Relaxed structures: Fm-3m Pd(100) on Fm-3m NdTe(100)

13 cells of Pd(100) on 5 of NdTe(100), with [05-1] along [01-3]; the film is strained by +0.9% and +0.9% in the plane and −1.3% along its normal. The learned potential PET-MAD placed the film on the substrate, for up to three pairs of terminations. DFT then relaxed up to 6 Å on each side of the interface, with the rest of the substrate held and the rest of the film rigid, and the same atoms of each slab alone.

The interface (Nd20Pd78Te20), relaxed in r2SCAN+rVV10:
118
Lattice="4.4823 8.9645 0 -8.9645 4.4823 0 0 0 35.84" pbc="T T F"
Te -8.961 4.481 6.883
Te -4.478 4.481 6.883
Te 0.004 4.481 6.883
Te -4.478 8.964 6.883
Te 0.004 8.964 6.883
Nd -2.237 2.242 7.337
Nd -6.719 6.724 7.337
Nd -2.237 6.724 7.337
Nd 2.246 6.724 7.337
Nd -2.237 11.206 7.337
Nd -4.482 4.479 10.25
Nd 0 4.479 10.25
Nd -4.482 8.961 10.25
Nd 0 8.961 10.25
Nd -4.482 13.443 10.25
Te -2.24 2.238 10.431
Te -6.722 6.72 10.431
Te -2.24 6.72 10.431
Te 2.242 6.72 10.431
Te -2.24 11.202 10.431
Nd -6.726 6.72 13.548
Nd -2.243 2.24 13.551
Te -4.486 4.474 13.564
Te -0.001 4.48 13.551
Nd -2.241 6.722 13.554
Nd 2.241 6.72 13.551
Te -4.481 8.967 13.563
Te -0.006 8.964 13.564
Te -4.478 13.442 13.563
Nd -2.242 11.203 13.663
Te -2.212 2.146 16.673
Te -2.334 6.693 16.677
Te -6.628 6.751 16.667
Te 2.212 6.817 16.671
Te -2.241 11.205 16.922
Nd -4.425 4.364 17.009
Nd -8.847 4.539 17.006
Nd -0.001 4.479 17.006
Nd -0.116 8.909 17.01
Nd -4.537 9.081 17.007
Pd -2.371 3.178 19.106
Pd -6.243 4.17 19.144
Pd 2.413 5.809 19.111
Pd -7.629 6.583 19.11
Pd -1.296 6.886 19.107
Pd -2.684 9.301 19.133
Pd -0.304 10.757 19.137
Pd -4.137 11.68 19.14
Pd -1.056 0.703 19.297
Pd -3.772 5.57 19.289
Pd -5.154 7.901 19.299
Pd 1.095 8.286 19.291
Pd 0.02 4.495 19.538
Pd -0.506 2.552 21.24
Pd -4.297 3.635 21.174
Pd 1.962 3.969 21.241
Pd -8.085 4.66 21.178
Pd -1.925 5.02 21.238
Pd -5.709 6.006 21.199
Pd 0.545 6.439 21.239
Pd -3.214 7.465 21.196
Pd 2.99 7.729 21.198
Pd -0.841 8.812 21.173
Pd -4.627 9.837 21.176
Pd 1.53 10.224 21.197
Pd -2.221 11.216 21.163
Pd -1.021 0.689 23.133
Pd -2.405 3.107 23.146
Pd -6.195 4.136 23.132
Pd 0.019 4.495 23.123
Pd -3.785 5.534 23.133
Pd 2.444 5.883 23.147
Pd -7.557 6.553 23.147
Pd -1.368 6.919 23.146
Pd -5.138 7.937 23.133
Pd 1.059 8.3 23.133
Pd -2.729 9.335 23.132
Pd -0.339 10.709 23.132
Pd -4.104 11.726 23.132
Pd -0.498 2.598 25.049
Pd -4.29 3.633 25.049
Pd 1.916 3.978 25.049
Pd -8.083 4.667 25.049
Pd -1.877 5.012 25.049
Pd -5.669 6.046 25.049
Pd 0.537 6.391 25.049
Pd -3.256 7.426 25.049
Pd 2.95 7.77 25.049
Pd -0.842 8.805 25.049
Pd -4.635 9.839 25.049
Pd 1.571 10.184 25.049
Pd -2.221 11.218 25.049
Pd -1.015 0.702 26.951
Pd -2.394 3.115 26.951
Pd -6.187 4.149 26.951
Pd 0.019 4.494 26.951
Pd -3.773 5.529 26.951
Pd 2.433 5.873 26.951
Pd -7.566 6.563 26.951
Pd -1.36 6.908 26.951
Pd -5.153 7.942 26.951
Pd 1.054 8.287 26.951
Pd -2.739 9.321 26.951
Pd -0.326 10.7 26.951
Pd -4.118 11.735 26.951
Pd -0.499 2.598 28.844
Pd -4.292 3.632 28.844
Pd 1.915 3.977 28.844
Pd -8.084 4.667 28.844
Pd -1.878 5.011 28.844
Pd -5.671 6.046 28.844
Pd 0.535 6.391 28.844
Pd -3.257 7.425 28.844
Pd 2.949 7.77 28.844
Pd -0.844 8.804 28.844
Pd -4.636 9.838 28.844
Pd 1.57 10.183 28.844
Pd -2.223 11.218 28.844

The strained slab of Fm-3m Pd(100) alone (Pd78), relaxed in r2SCAN+rVV10:
78
Lattice="4.4823 8.9645 0 -8.9645 4.4823 0 0 0 23.04" pbc="T T F"
Pd -1.018 0.709 6.773
Pd -2.396 3.123 6.774
Pd -6.186 4.16 6.773
Pd 0.016 4.503 6.774
Pd -3.771 5.535 6.773
Pd 2.43 5.88 6.774
Pd -7.566 6.57 6.773
Pd -1.366 6.915 6.773
Pd -5.15 7.947 6.773
Pd 1.052 8.294 6.773
Pd -2.743 9.335 6.774
Pd -0.329 10.711 6.773
Pd -4.121 11.743 6.773
Pd -0.5 2.604 8.665
Pd -4.292 3.639 8.667
Pd 1.915 3.983 8.664
Pd -8.085 4.674 8.665
Pd -1.879 5.019 8.667
Pd -5.669 6.053 8.667
Pd 0.535 6.397 8.665
Pd -3.257 7.433 8.667
Pd 2.948 7.777 8.666
Pd -0.845 8.812 8.663
Pd -4.637 9.845 8.666
Pd 1.568 10.189 8.667
Pd -2.223 11.227 8.667
Pd -1.016 0.708 10.57
Pd -2.396 3.119 10.569
Pd -6.19 4.156 10.569
Pd 0.017 4.5 10.569
Pd -3.775 5.533 10.57
Pd 2.432 5.878 10.567
Pd -7.568 6.57 10.568
Pd -1.362 6.914 10.569
Pd -5.155 7.949 10.571
Pd 1.05 8.291 10.569
Pd -2.74 9.327 10.569
Pd -0.328 10.706 10.57
Pd -4.12 11.741 10.569
Pd -0.499 2.602 12.472
Pd -4.292 3.636 12.472
Pd 1.914 3.981 12.472
Pd -8.085 4.671 12.472
Pd -1.878 5.015 12.472
Pd -5.671 6.05 12.472
Pd 0.535 6.395 12.472
Pd -3.257 7.429 12.472
Pd 2.949 7.774 12.472
Pd -0.844 8.808 12.472
Pd -4.637 9.842 12.472
Pd 1.57 10.187 12.472
Pd -2.223 11.222 12.472
Pd -1.017 0.705 14.375
Pd -2.396 3.119 14.375
Pd -6.189 4.153 14.375
Pd 0.018 4.498 14.375
Pd -3.775 5.532 14.375
Pd 2.431 5.877 14.375
Pd -7.568 6.566 14.375
Pd -1.361 6.911 14.375
Pd -5.154 7.946 14.375
Pd 1.052 8.29 14.375
Pd -2.741 9.325 14.375
Pd -0.327 10.704 14.375
Pd -4.12 11.738 14.375
Pd -0.501 2.601 16.267
Pd -4.293 3.636 16.267
Pd 1.913 3.981 16.267
Pd -8.086 4.67 16.267
Pd -1.88 5.015 16.267
Pd -5.672 6.049 16.267
Pd 0.534 6.394 16.267
Pd -3.259 7.428 16.267
Pd 2.947 7.773 16.267
Pd -0.845 8.808 16.267
Pd -4.638 9.842 16.267
Pd 1.568 10.187 16.267
Pd -2.224 11.221 16.267
